Relaxed point defects in Sc2AlN3 (C2/m)

Each is one defect in a periodic cell, named by the atoms that it adds and removes. Nearby atoms may have rearranged, and its site needn't be the most stable one. Unless it was free, the lattice is the bulk crystal's, which may come from another functional.

One N vacancy (Al14N41Sc28), relaxed in r2SCAN:
83
Lattice="-8.3023 -1.5615 5.4581 -7.2437 -4.6845 -5.7296 -15.0167 -18.738 -5.8654" pbc="T T T"
N -21.152 -21.861 -9.544
Sc -25.044 -23.434 -9.257
Sc -20.007 -20.3 -8.322
N -23.896 -21.855 -8.04
N -16.137 -17.173 -7.899
N -26.593 -23.413 -7.49
N -18.814 -18.748 -7.346
Al -23.112 -20.297 -7.227
Al -15.345 -15.614 -7.097
N -21.425 -20.302 -6.493
Sc -25.367 -21.864 -6.401
N -13.655 -12.492 -6.364
Sc -17.586 -17.189 -6.233
Sc -17.59 -14.042 -6.233
Sc -27.991 -23.421 -5.744
Sc -20.218 -18.74 -5.597
Sc -20.221 -15.619 -5.589
N -24.149 -20.255 -5.508
Sc -12.449 -14.058 -5.473
Sc -12.425 -10.928 -5.462
N -16.376 -18.749 -5.368
N -16.38 -15.616 -5.356
N -16.376 -12.488 -5.372
N -8.604 -7.852 -5.239
Al -22.462 -20.297 -4.767
Al -22.533 -17.178 -4.82
Al -14.68 -12.488 -4.655
N -26.76 -21.86 -4.647
Al -14.69 -15.617 -4.629
N -18.995 -17.171 -4.507
N -18.991 -14.055 -4.51
Al -6.917 -4.683 -4.498
N -11.193 -12.48 -4.38
N -11.194 -9.382 -4.386
N -21.695 -18.728 -3.968
N -21.695 -15.621 -3.971
N -13.913 -14.046 -3.813
N -13.916 -10.936 -3.813
Sc -25.56 -20.287 -3.68
Sc -17.792 -15.625 -3.548
Sc -17.824 -12.486 -3.536
Sc -10.025 -7.821 -3.408
Sc -10.133 -10.926 -3.264
Sc -20.568 -17.181 -2.75
Sc -20.561 -14.052 -2.732
Sc -12.769 -12.507 -2.593
Sc -12.807 -9.356 -2.57
Sc -12.77 -6.246 -2.591
Sc -5.013 -4.682 -2.461
N -16.645 -14.039 -2.298
N -16.646 -10.944 -2.301
N -8.894 -9.373 -2.174
N -8.883 -6.243 -2.181
N -19.338 -15.592 -1.744
N -19.327 -12.493 -1.75
Al -15.758 -12.491 -1.67
Al -23.646 -20.302 -1.638
N -11.57 -10.929 -1.63
N -11.583 -7.805 -1.616
Al -15.874 -9.371 -1.499
N -3.788 -3.144 -1.474
Al -8.103 -7.805 -1.373
Al -8.099 -4.682 -1.366
N -21.961 -17.172 -0.899
N -14.168 -12.493 -0.786
N -14.185 -9.37 -0.767
N -14.188 -6.243 -0.764
Sc -18.153 -14.09 -0.708
Sc -18.154 -10.893 -0.708
N -6.411 -4.689 -0.626
Sc -10.348 -6.246 -0.528
Sc -2.575 -1.557 -0.39
Sc -12.975 -7.802 0.127
Sc -5.208 -3.122 0.265
N -9.135 -4.674 0.364
Al -15.221 -9.37 0.958
Al -7.445 -4.689 1.093
N -11.748 -6.244 1.218
N -3.972 -1.565 1.354
N -14.445 -7.809 1.777
N -6.668 -3.127 1.912
Sc -10.545 -4.669 2.171
N -9.406 -3.128 3.416
